Relaxed surfaces of PdBaF6 (R-3m)

Miller indices refer to the conventional cell with roughly a = 7.5 Å, c = 7.3 Å. A slab's termination, or an adsorbate's site, needn't be the most stable one. Unless it was free, the lattice is the bulk crystal's, which may come from another functional.

A (11-20) slab (3 Ba, 18 F and 3 Pd atoms), relaxed in r2SCAN:
24
Lattice="4.9357 0 0 -1.4551 6.2788 0 0 0 25.8938" pbc="T T F"
F 1.182 0.762 7.898
F 2.298 5.516 7.898
Pd 0 0 9.176
F 4.103 1.737 9.158
F -0.622 4.542 9.158
Ba 1.74 3.139 9.297
F 1.204 0.723 10.511
F 2.276 5.556 10.511
F 2.978 2.475 11.641
F 0.503 3.804 11.641
Ba 2.468 0 12.947
F 0.021 1.378 12.947
Pd -0.728 3.139 12.947
F 3.46 4.9 12.947
F 2.978 2.475 14.253
F 0.503 3.804 14.253
F 1.204 0.723 15.383
F 2.276 5.556 15.383
Ba 1.74 3.139 16.597
Pd 0 0 16.718
F 4.103 1.737 16.736
F -0.622 4.542 16.736
F 1.182 0.762 17.996
F 2.298 5.516 17.996

A (10-10) slab (5 Ba, 30 F and 5 Pd atoms), relaxed in r2SCAN:
40
Lattice="7.179 0 0 0 7.4769 0 0 0 27.4553" pbc="T T F"
F 1.269 3.738 7.959
F 6.013 2.466 8.68
F 6.013 5.011 8.68
Pd 0.039 3.738 9.418
Ba 3.657 3.738 9.535
F 6.066 0 10.107
F 1.237 2.399 10.169
F 1.237 5.078 10.169
F 3.664 1.295 10.686
F 3.664 6.182 10.686
F 6.026 3.738 10.948
Pd 4.813 0 11.524
Ba 1.177 0 11.613
F 3.565 3.738 12.215
F 5.944 1.302 12.351
F 5.944 6.174 12.351
F 3.561 0 13
F 1.214 2.426 12.987
F 1.214 5.051 12.987
Pd 2.393 3.738 13.728
Ba 5.982 3.738 13.728
F 1.225 0 14.455
F 3.572 2.426 14.468
F 3.572 5.051 14.468
F 6.021 1.302 15.105
F 6.021 6.174 15.105
F 1.22 3.738 15.24
Ba 3.609 0 15.842
Pd 7.152 0 15.931
F 5.939 3.738 16.507
F 1.122 1.295 16.769
F 1.122 6.182 16.769
F 5.899 0 17.348
F 3.549 2.399 17.286
F 3.549 5.078 17.286
Ba 1.129 3.738 17.921
Pd 4.747 3.738 18.037
F 5.952 2.466 18.775
F 5.952 5.011 18.775
F 3.517 3.738 19.496
